Relaxed surfaces of Ca3Ti4Mg21O32 (Cmmm)

Miller indices refer to the conventional cell with roughly a = 12.2 Å, b = 12.0 Å, c = 8.6 Å. A slab's termination, or an adsorbate's site, needn't be the most stable one. Unless it was free, the lattice is the bulk crystal's, which may come from another functional.

A (001) slab (6 Ca, 42 Mg, 64 O and 8 Ti atoms), relaxed in r2SCAN with the first 60 atoms held:
120
Lattice="8.5693 0 0 -0.216 8.5665 0 0 0 30.2104" pbc="T T F"
O 6.384 2.131 11.796
O 1.97 6.435 11.796
O 0 0 11.935
Mg 2.116 0.02 11.929
O 4.285 0 11.869
Mg -0.034 2.116 11.929
O -0.108 4.283 11.869
Mg 8.387 6.451 11.929
Mg 6.237 8.547 11.929
Mg 4.242 2.136 11.969
Mg 2.029 4.294 11.969
Mg 6.325 4.272 11.969
Mg 4.112 6.43 11.969
O 2.095 2.149 12.133
O 4.177 4.283 12.05
O 6.258 6.418 12.133
Mg 0 0 14.114
Ca 4.285 0 14.114
O 2.048 0.189 14.114
O 0.138 2.052 14.114
Ti 2.087 2.14 14.114
O 4.041 2.215 14.114
O 2.112 4.096 14.114
Ca -0.108 4.283 14.114
Mg 4.177 4.283 14.114
O 6.241 4.471 14.114
O 4.312 6.351 14.114
Ti 6.267 6.427 14.114
O 8.216 6.514 14.114
O 6.305 8.377 14.114
O 2.095 2.149 16.096
O 6.258 6.418 16.096
O 4.177 4.283 16.179
O 0 0 16.294
Mg 2.116 0.02 16.3
Mg -0.034 2.116 16.3
Mg 4.242 2.136 16.259
Mg 2.029 4.294 16.259
Mg 6.325 4.272 16.259
Mg 4.112 6.43 16.259
Mg 8.387 6.451 16.3
Mg 6.237 8.547 16.3
O 4.285 0 16.36
O 6.384 2.131 16.433
O -0.108 4.283 16.36
O 1.97 6.435 16.433
Mg 0 0 18.407
Mg 4.285 0 18.407
O 6.457 0.15 18.407
O 4.451 2.045 18.407
Ti 6.408 2.107 18.407
O 8.366 2.108 18.407
O 6.421 4.065 18.407
Mg -0.108 4.283 18.407
Ca 4.177 4.283 18.407
O 1.932 4.501 18.407
O -0.012 6.458 18.407
Ti 1.945 6.46 18.407
O 3.902 6.522 18.407
O 1.897 8.416 18.407
O 2.09 2.144 7.489
O 6.263 6.423 7.489
O 4.177 4.283 7.575
O 4.285 0 7.734
Mg 4.145 2.115 7.728
Mg 2.009 4.197 7.728
O -0.108 4.283 7.734
Mg 6.344 4.369 7.728
Mg 4.208 6.452 7.728
O 0 0 7.772
Mg 2.125 0.109 7.796
Mg 0.056 2.127 7.796
O 6.391 2.124 7.807
O 1.962 6.442 7.807
Mg 8.297 6.439 7.796
Mg 6.228 8.457 7.796
Mg 0 0 9.84
Mg 4.285 0 9.823
O 6.448 0.153 9.843
O 4.451 2.044 9.824
Ti 6.405 2.11 9.802
O 8.363 2.117 9.843
O 6.422 4.066 9.824
Mg -0.108 4.283 9.823
Ca 4.177 4.283 9.812
O 1.931 4.501 9.824
O -0.01 6.45 9.843
Ti 1.948 6.456 9.802
O 3.903 6.523 9.824
O 1.906 8.414 9.843
O 6.383 2.131 20.381
O 1.97 6.435 20.381
O 0 0 20.489
O 4.285 0 20.517
Mg 6.424 0.016 20.516
Mg 8.499 2.145 20.516
O -0.108 4.283 20.517
Mg -0.146 6.422 20.516
Mg 1.93 8.551 20.516
Mg 4.284 2.11 20.566
O 2.103 2.157 20.602
Mg 6.352 4.231 20.566
Mg 2.001 4.336 20.566
O 4.177 4.283 20.619
O 6.25 6.41 20.602
Mg 4.069 6.457 20.566
Ti 2.088 2.142 22.447
Ti 6.265 6.425 22.447
Mg 0 0 22.583
O 2.055 0.232 22.618
O 0.18 2.06 22.618
Mg 4.177 4.283 22.647
O 8.173 6.506 22.618
O 6.298 8.335 22.618
O 3.994 2.215 22.662
O 2.113 4.048 22.662
O 6.24 4.518 22.662
O 4.36 6.352 22.662
Ca 4.285 0 22.982
Ca -0.108 4.283 22.982

A (110) slab (6 Ca, 42 Mg, 64 O and 8 Ti atoms), relaxed in r2SCAN with the first 60 atoms held:
120
Lattice="8.5693 0 0 0 8.5859 0 0 0 30.3031" pbc="T T F"
O 6.305 4.293 11.822
O 1.897 0 11.861
Mg 4.069 0 12.011
Mg 8.353 0 12.011
O 4.069 2.048 12.011
Mg 1.9 2.108 12.031
Mg 6.237 2.108 11.992
O 8.353 2.114 12.011
Ca 4.069 4.293 12.011
Mg 8.353 4.293 12.011
Mg 1.9 6.478 12.031
O 4.069 6.538 12.011
Mg 6.237 6.478 11.992
O 8.353 6.472 12.011
O 6.241 0 12.162
O 1.832 4.293 12.201
O 4.235 0 14.056
Ti 6.192 0 14.119
O 8.15 0 14.12
O 6.168 1.975 14.143
Mg 4.026 2.148 14.148
Mg 8.319 2.108 14.127
O 8.491 4.293 14.064
Mg 4.026 6.438 14.148
Mg 8.319 6.478 14.127
O 6.168 6.611 14.143
O 1.879 2.312 14.16
Ti 1.871 4.293 14.151
O 3.825 4.293 14.227
O 1.879 6.274 14.16
O 6.205 0 16.077
O 1.896 4.293 16.107
Ca 3.961 0 16.295
Mg 8.245 0 16.295
O 8.245 2.048 16.295
Mg 1.813 2.148 16.306
Mg 6.109 2.148 16.284
O 3.961 2.229 16.295
Mg 3.961 4.293 16.295
Ca 8.245 4.293 16.295
Mg 1.813 6.438 16.306
O 3.961 6.357 16.295
Mg 6.109 6.438 16.284
O 8.245 6.538 16.295
O 1.716 0 16.513
O 6.025 4.293 16.482
O 1.754 1.975 18.447
Mg 3.896 2.148 18.442
O 6.042 2.312 18.429
O 4.096 4.293 18.363
Ti 6.051 4.293 18.438
O 6.042 6.274 18.429
Mg 3.896 6.438 18.442
O 1.754 6.611 18.447
Ti 1.729 0 18.471
O 3.686 0 18.533
O 8.341 0 18.47
Mg 8.171 2.108 18.462
O 8 4.293 18.526
Mg 8.171 6.478 18.462
Ca 4.108 0 7.475
O 6.349 0 7.463
O 2.076 4.293 7.455
Ca 8.414 4.293 7.477
O 8.394 2.061 7.849
O 4.106 2.222 7.828
Mg 4.073 4.293 7.811
O 6.178 4.293 7.84
O 4.106 6.364 7.828
O 8.394 6.525 7.849
O 1.862 0 7.892
Mg 8.337 0 7.863
Mg 6.263 1.992 7.91
Mg 1.975 2.307 7.932
Mg 1.975 6.279 7.932
Mg 6.263 6.594 7.91
O 4.314 4.293 9.819
Ti 1.942 0 9.888
O 3.882 0 9.896
O 8.549 0 9.936
O 1.953 1.978 9.934
Mg 4.107 2.109 9.892
Mg 8.383 2.147 9.916
O 6.238 2.312 9.914
Ti 6.265 4.293 9.852
O 8.199 4.293 9.881
O 6.238 6.274 9.914
Mg 8.383 6.439 9.916
Mg 4.107 6.477 9.892
O 1.953 6.608 9.934
O 1.688 0 20.427
O 6.099 4.293 20.392
Mg 6.026 2.124 20.545
Mg 6.026 6.462 20.545
Mg 3.817 0 20.593
Mg 8.173 0 20.581
O 3.856 2.044 20.571
Mg 1.694 2.106 20.586
O 8.142 2.122 20.557
Ca 3.895 4.293 20.644
Mg 8.122 4.293 20.586
Mg 1.694 6.48 20.586
O 3.856 6.541 20.571
O 8.142 6.464 20.557
O 6.013 0 20.659
O 1.617 4.293 20.727
Ti 5.996 0 22.519
O 5.977 1.922 22.631
O 1.671 2.352 22.647
Ti 1.637 4.293 22.599
O 1.671 6.234 22.647
O 5.977 6.664 22.631
O 4.066 0 22.708
O 7.901 0 22.675
Mg 3.8 2.086 22.723
Mg 8.113 2.139 22.666
O 8.304 4.293 22.719
Mg 8.113 6.447 22.666
Mg 3.8 6.5 22.723
O 3.524 4.293 22.888
